Relaxed structures from a DFT study of N2H4 adsorbed on Mo(110) precovered with 6.2 Br per nm²

They can include metastable forms and reference structures, such as a clean host or a free molecule. Learned potentials proposed many of the starting structures, and made any amorphous part.

A slab (Br7H4Mo64N2), relaxed in rev-vdW-DF2 with the first 32 atoms held:
77
Lattice="10.9074 0 0 -3.6358 10.2836 0 0 0 22.5" pbc="T T F"
Mo 0 0 6
Mo 2.727 0 6
Mo 5.454 0 6
Mo 8.181 0 6
Mo -0.909 2.571 6
Mo 1.818 2.571 6
Mo 4.545 2.571 6
Mo 7.272 2.571 6
Mo -1.818 5.142 6
Mo 0.909 5.142 6
Mo 3.636 5.142 6
Mo 6.363 5.142 6
Mo -2.727 7.713 6
Mo 0 7.713 6
Mo 2.727 7.713 6
Mo 5.454 7.713 6
Mo 0.909 1.285 8.226
Mo 3.636 1.285 8.226
Mo 6.363 1.285 8.226
Mo 9.089 1.285 8.226
Mo 0 3.856 8.226
Mo 2.727 3.856 8.226
Mo 5.454 3.856 8.226
Mo 8.181 3.856 8.226
Mo -0.909 6.427 8.226
Mo 1.818 6.427 8.226
Mo 4.545 6.427 8.226
Mo 7.272 6.427 8.226
Mo -1.818 8.998 8.226
Mo 0.909 8.998 8.226
Mo 3.636 8.998 8.226
Mo 6.363 8.998 8.226
Mo 8.161 0.002 10.442
Mo -0.909 2.567 10.442
Mo 2.741 7.699 10.45
Mo -0.898 10.272 10.448
Mo 1.821 2.569 10.476
Mo 4.544 2.566 10.473
Mo 7.264 2.585 10.451
Mo 3.634 5.141 10.483
Mo 6.367 5.142 10.461
Mo 9.085 5.142 10.47
Mo 0.896 5.151 10.464
Mo 0.007 7.707 10.473
Mo 5.463 7.718 10.467
Mo 8.173 7.723 10.459
Mo -3.622 10.277 10.464
Mo 1.819 10.279 10.47
Mo -0.962 6.447 12.54
Mo 0.962 1.256 12.58
Mo 6.394 1.295 12.598
Mo 9.137 1.342 12.596
Mo 8.199 3.833 12.563
Mo 2.673 3.874 12.56
Mo 4.554 6.424 12.58
Mo 0.961 8.944 12.552
Mo 6.296 9.056 12.559
Mo 3.62 1.27 12.711
Mo 5.458 3.849 12.718
Mo -0.007 3.853 12.73
Mo 7.26 6.429 12.719
Mo -1.825 9.006 12.711
Mo 3.666 9.039 12.701
Mo 1.835 6.434 12.787
N 6.638 0.905 14.824
Br -0.324 1.941 14.804
Br 3.756 3.041 14.794
Br 7.129 4.578 14.828
Br 0.078 5.654 14.784
Br 7.394 8.269 14.787
Br -0.087 9.659 14.855
N 3.363 9.768 14.873
Br 3.506 6.639 14.978
H 7.397 1.466 15.233
H 2.6 9.249 15.33
H 5.782 1.059 15.378
H 4.216 9.64 15.435

A slab (Br7H4Mo64N2), relaxed in rev-vdW-DF2 with the first 32 atoms held:
77
Lattice="10.9074 0 0 -3.6358 10.2836 0 0 0 22.5" pbc="T T F"
Mo 0 0 6
Mo 2.727 0 6
Mo 5.454 0 6
Mo 8.181 0 6
Mo -0.909 2.571 6
Mo 1.818 2.571 6
Mo 4.545 2.571 6
Mo 7.272 2.571 6
Mo -1.818 5.142 6
Mo 0.909 5.142 6
Mo 3.636 5.142 6
Mo 6.363 5.142 6
Mo -2.727 7.713 6
Mo 0 7.713 6
Mo 2.727 7.713 6
Mo 5.454 7.713 6
Mo 0.909 1.285 8.226
Mo 3.636 1.285 8.226
Mo 6.363 1.285 8.226
Mo 9.089 1.285 8.226
Mo 0 3.856 8.226
Mo 2.727 3.856 8.226
Mo 5.454 3.856 8.226
Mo 8.181 3.856 8.226
Mo -0.909 6.427 8.226
Mo 1.818 6.427 8.226
Mo 4.545 6.427 8.226
Mo 7.272 6.427 8.226
Mo -1.818 8.998 8.226
Mo 0.909 8.998 8.226
Mo 3.636 8.998 8.226
Mo 6.363 8.998 8.226
Mo 10.897 0.011 10.449
Mo 7.257 2.585 10.449
Mo -0.001 7.717 10.442
Mo 1.837 10.281 10.442
Mo 2.712 0.006 10.463
Mo 8.18 0.005 10.471
Mo 1.826 2.561 10.459
Mo 4.535 2.565 10.467
Mo 9.991 2.577 10.474
Mo -1.805 5.133 10.465
Mo 0.913 5.141 10.47
Mo 3.631 5.141 10.462
Mo 6.364 5.142 10.483
Mo 2.734 7.698 10.451
Mo 5.454 7.718 10.473
Mo 8.178 7.715 10.475
Mo 0.054 3.836 12.541
Mo 3.7 1.228 12.557
Mo 9.033 1.341 12.554
Mo 5.446 3.858 12.58
Mo 7.325 6.411 12.56
Mo 1.799 6.451 12.563
Mo 0.862 8.941 12.596
Mo -1.87 9.027 12.581
Mo 3.604 8.988 12.599
Mo 6.334 1.243 12.701
Mo 0.917 1.277 12.71
Mo 2.739 3.854 12.72
Mo -0.902 6.431 12.729
Mo 4.54 6.436 12.718
Mo 6.38 9.013 12.71
Mo 8.163 3.848 12.788
Br 2.606 2.014 14.788
Br -0.988 4.63 14.784
Br 2.869 5.706 14.829
Br 6.244 7.242 14.795
Br -0.582 8.345 14.805
N 3.37 9.378 14.823
N 6.612 0.507 14.874
Br 10.082 0.624 14.854
Br 6.495 3.646 14.979
H 2.642 8.797 15.26
H 4.248 9.253 15.348
H 5.73 0.604 15.395
H 7.337 1.042 15.373

A slab (Br7H4Mo64N2), relaxed in rev-vdW-DF2 with the first 32 atoms held:
77
Lattice="10.9074 0 0 -3.6358 10.2836 0 0 0 22.5" pbc="T T F"
Mo 0 0 6
Mo 2.727 0 6
Mo 5.454 0 6
Mo 8.181 0 6
Mo -0.909 2.571 6
Mo 1.818 2.571 6
Mo 4.545 2.571 6
Mo 7.272 2.571 6
Mo -1.818 5.142 6
Mo 0.909 5.142 6
Mo 3.636 5.142 6
Mo 6.363 5.142 6
Mo -2.727 7.713 6
Mo 0 7.713 6
Mo 2.727 7.713 6
Mo 5.454 7.713 6
Mo 0.909 1.285 8.226
Mo 3.636 1.285 8.226
Mo 6.363 1.285 8.226
Mo 9.089 1.285 8.226
Mo 0 3.856 8.226
Mo 2.727 3.856 8.226
Mo 5.454 3.856 8.226
Mo 8.181 3.856 8.226
Mo -0.909 6.427 8.226
Mo 1.818 6.427 8.226
Mo 4.545 6.427 8.226
Mo 7.272 6.427 8.226
Mo -1.818 8.998 8.226
Mo 0.909 8.998 8.226
Mo 3.636 8.998 8.226
Mo 6.363 8.998 8.226
Mo 8.16 0.014 10.448
Mo -0.907 2.576 10.447
Mo 6.376 5.128 10.444
Mo 0.888 5.163 10.428
Mo 1.829 2.562 10.472
Mo 4.535 2.575 10.456
Mo 7.27 2.574 10.472
Mo 3.646 5.13 10.47
Mo -1.821 5.152 10.465
Mo -2.715 7.704 10.497
Mo -0.008 7.714 10.467
Mo 2.725 7.708 10.452
Mo 5.458 7.715 10.473
Mo -0.896 10.275 10.452
Mo 1.814 10.282 10.473
Mo 7.271 10.281 10.474
Mo 6.326 1.309 12.544
Mo 2.641 3.914 12.539
Mo 0.954 1.24 12.576
Mo -0.04 3.829 12.631
Mo 8.197 3.851 12.564
Mo 4.612 6.394 12.558
Mo 1.833 6.475 12.645
Mo 0.928 8.972 12.575
Mo 6.297 9.05 12.564
Mo 3.621 1.283 12.725
Mo 9.1 1.295 12.731
Mo 5.446 3.866 12.725
Mo -0.82 6.353 12.693
Mo 7.26 6.422 12.704
Mo -1.82 9.015 12.706
Mo 3.625 8.992 12.734
Br 7.436 0.538 14.772
Br -0.138 2.208 14.782
Br 3.748 3.121 14.759
Br 7.1 4.537 14.843
Br 3.475 7.136 14.789
Br 7.354 8.271 14.798
Br -0.11 9.738 14.844
N -0.868 6.295 14.976
H 0.844 5.301 15.259
H -1.562 5.594 15.271
H -1.238 7.189 15.325
H 0.907 6.871 15.688
N 0.327 6.027 15.779

A slab (Br7H4Mo64N2), relaxed in rev-vdW-DF2 with the first 32 atoms held:
77
Lattice="10.9074 0 0 -3.6358 10.2836 0 0 0 22.5" pbc="T T F"
Mo 0 0 6
Mo 2.727 0 6
Mo 5.454 0 6
Mo 8.181 0 6
Mo -0.909 2.571 6
Mo 1.818 2.571 6
Mo 4.545 2.571 6
Mo 7.272 2.571 6
Mo -1.818 5.142 6
Mo 0.909 5.142 6
Mo 3.636 5.142 6
Mo 6.363 5.142 6
Mo -2.727 7.713 6
Mo 0 7.713 6
Mo 2.727 7.713 6
Mo 5.454 7.713 6
Mo 0.909 1.285 8.226
Mo 3.636 1.285 8.226
Mo 6.363 1.285 8.226
Mo 9.089 1.285 8.226
Mo 0 3.856 8.226
Mo 2.727 3.856 8.226
Mo 5.454 3.856 8.226
Mo 8.181 3.856 8.226
Mo -0.909 6.427 8.226
Mo 1.818 6.427 8.226
Mo 4.545 6.427 8.226
Mo 7.272 6.427 8.226
Mo -1.818 8.998 8.226
Mo 0.909 8.998 8.226
Mo 3.636 8.998 8.226
Mo 6.363 8.998 8.226
Mo 10.897 0.011 10.448
Mo -0.001 7.717 10.441
Mo 1.837 10.282 10.442
Mo 2.713 0.006 10.464
Mo 8.18 0.004 10.471
Mo 1.825 2.561 10.459
Mo 4.535 2.566 10.467
Mo 7.257 2.584 10.45
Mo 9.991 2.577 10.473
Mo -1.805 5.133 10.464
Mo 0.913 5.141 10.47
Mo 3.631 5.141 10.461
Mo 6.364 5.143 10.483
Mo 2.735 7.698 10.451
Mo 5.455 7.718 10.472
Mo 8.177 7.715 10.476
Mo 0.053 3.837 12.54
Mo 3.702 1.228 12.559
Mo 9.038 1.34 12.551
Mo 5.444 3.86 12.58
Mo 7.325 6.41 12.56
Mo 1.799 6.451 12.563
Mo 0.862 8.941 12.594
Mo -1.871 9.028 12.58
Mo 3.606 8.988 12.598
Mo 6.332 1.245 12.702
Mo 0.917 1.278 12.71
Mo 2.738 3.854 12.719
Mo -0.902 6.43 12.73
Mo 4.54 6.435 12.718
Mo 6.378 9.013 12.712
Mo 8.163 3.849 12.788
Br 2.604 2.015 14.787
Br -0.988 4.63 14.784
Br 2.869 5.705 14.828
Br 6.242 7.243 14.794
Br -0.585 8.344 14.804
N 3.344 9.376 14.824
N 6.64 0.518 14.875
Br 10.086 0.621 14.853
Br 6.492 3.645 14.977
H 2.565 8.828 15.211
H 7.423 1.025 15.311
H 4.183 9.201 15.399
H 5.803 0.664 15.456

A slab (Br7H4Mo64N2), relaxed in rev-vdW-DF2 with the first 32 atoms held:
77
Lattice="10.9074 0 0 -3.6358 10.2836 0 0 0 22.5" pbc="T T F"
Mo 0 0 6
Mo 2.727 0 6
Mo 5.454 0 6
Mo 8.181 0 6
Mo -0.909 2.571 6
Mo 1.818 2.571 6
Mo 4.545 2.571 6
Mo 7.272 2.571 6
Mo -1.818 5.142 6
Mo 0.909 5.142 6
Mo 3.636 5.142 6
Mo 6.363 5.142 6
Mo -2.727 7.713 6
Mo 0 7.713 6
Mo 2.727 7.713 6
Mo 5.454 7.713 6
Mo 0.909 1.285 8.226
Mo 3.636 1.285 8.226
Mo 6.363 1.285 8.226
Mo 9.089 1.285 8.226
Mo 0 3.856 8.226
Mo 2.727 3.856 8.226
Mo 5.454 3.856 8.226
Mo 8.181 3.856 8.226
Mo -0.909 6.427 8.226
Mo 1.818 6.427 8.226
Mo 4.545 6.427 8.226
Mo 7.272 6.427 8.226
Mo -1.818 8.998 8.226
Mo 0.909 8.998 8.226
Mo 3.636 8.998 8.226
Mo 6.363 8.998 8.226
Mo 10.89 0.008 10.444
Mo 7.275 2.574 10.447
Mo -1.791 5.129 10.428
Mo 1.838 10.269 10.448
Mo 2.728 0.005 10.472
Mo 8.184 -0.001 10.472
Mo -0.899 2.572 10.465
Mo 1.806 2.578 10.496
Mo 4.543 2.57 10.474
Mo 0.913 5.135 10.467
Mo 6.351 5.149 10.472
Mo 3.623 5.151 10.453
Mo -0.004 7.71 10.452
Mo 2.727 7.709 10.473
Mo 5.461 7.704 10.456
Mo 8.165 7.718 10.47
Mo 7.355 6.365 12.54
Mo 3.671 8.971 12.544
Mo 3.706 1.242 12.564
Mo 9.078 1.3 12.564
Mo 8.167 3.81 12.631
Mo 5.397 3.883 12.575
Mo 1.786 6.437 12.575
Mo -0.869 6.458 12.645
Mo -1.872 9.05 12.557
Mo 0.908 1.272 12.705
Mo 6.369 1.298 12.731
Mo -0.099 3.913 12.692
Mo 2.743 3.86 12.707
Mo 4.547 6.412 12.726
Mo 0.906 8.986 12.734
Mo 6.375 8.993 12.725
Br 10.092 0.494 14.842
Br 2.622 1.976 14.8
Br 6.673 3.178 14.784
Br 2.857 5.712 14.842
Br 6.238 7.145 14.759
Br -0.794 8.23 14.789
Br 2.573 9.762 14.772
N -0.148 3.847 14.974
H -0.605 2.971 15.263
H 0.814 3.766 15.328
H -1.631 5.154 15.265
H -0.157 5.718 15.668
N -0.771 4.901 15.777

A slab (Br7Mo64), relaxed in rev-vdW-DF2 with the first 32 atoms held:
71
Lattice="10.9074 0 0 -3.6358 10.2836 0 0 0 22.5" pbc="T T F"
Mo 0 0 6
Mo 2.727 0 6
Mo 5.454 0 6
Mo 8.181 0 6
Mo -0.909 2.571 6
Mo 1.818 2.571 6
Mo 4.545 2.571 6
Mo 7.272 2.571 6
Mo -1.818 5.142 6
Mo 0.909 5.142 6
Mo 3.636 5.142 6
Mo 6.363 5.142 6
Mo -2.727 7.713 6
Mo 0 7.713 6
Mo 2.727 7.713 6
Mo 5.454 7.713 6
Mo 0.909 1.285 8.226
Mo 3.636 1.285 8.226
Mo 6.363 1.285 8.226
Mo 9.089 1.285 8.226
Mo 0 3.856 8.226
Mo 2.727 3.856 8.226
Mo 5.454 3.856 8.226
Mo 8.181 3.856 8.226
Mo -0.909 6.427 8.226
Mo 1.818 6.427 8.226
Mo 4.545 6.427 8.226
Mo 7.272 6.427 8.226
Mo -1.818 8.998 8.226
Mo 0.909 8.998 8.226
Mo 3.636 8.998 8.226
Mo 6.363 8.998 8.226
Mo 8.165 0.008 10.409
Mo -0.905 2.56 10.45
Mo 5.45 0.015 10.47
Mo 1.821 2.571 10.481
Mo 4.531 2.581 10.472
Mo 7.257 2.569 10.47
Mo 3.638 5.14 10.483
Mo 6.378 5.132 10.452
Mo 9.087 5.14 10.475
Mo 0.893 5.151 10.451
Mo 0.001 7.715 10.475
Mo 2.738 7.711 10.45
Mo 5.463 7.705 10.48
Mo 8.168 7.721 10.454
Mo -3.627 10.277 10.48
Mo -0.895 10.273 10.453
Mo -0.954 6.457 12.546
Mo 6.274 9.061 12.539
Mo 6.434 1.231 12.563
Mo 0.972 1.259 12.571
Mo 8.202 3.819 12.562
Mo 2.668 3.897 12.572
Mo 4.591 6.375 12.572
Mo 0.952 8.986 12.563
Mo 3.629 1.288 12.741
Mo 9.08 1.322 12.659
Mo -0.003 3.844 12.739
Mo 5.448 3.859 12.742
Mo 1.825 6.435 12.739
Mo 7.267 6.421 12.738
Mo -1.815 9.004 12.738
Mo 3.593 8.992 12.659
Br -0.303 1.96 14.774
Br 3.782 3.107 14.784
Br 7.145 4.598 14.802
Br 0.167 5.663 14.768
Br 3.506 7.339 14.776
Br 7.395 8.268 14.752
Br -0.136 9.726 14.801
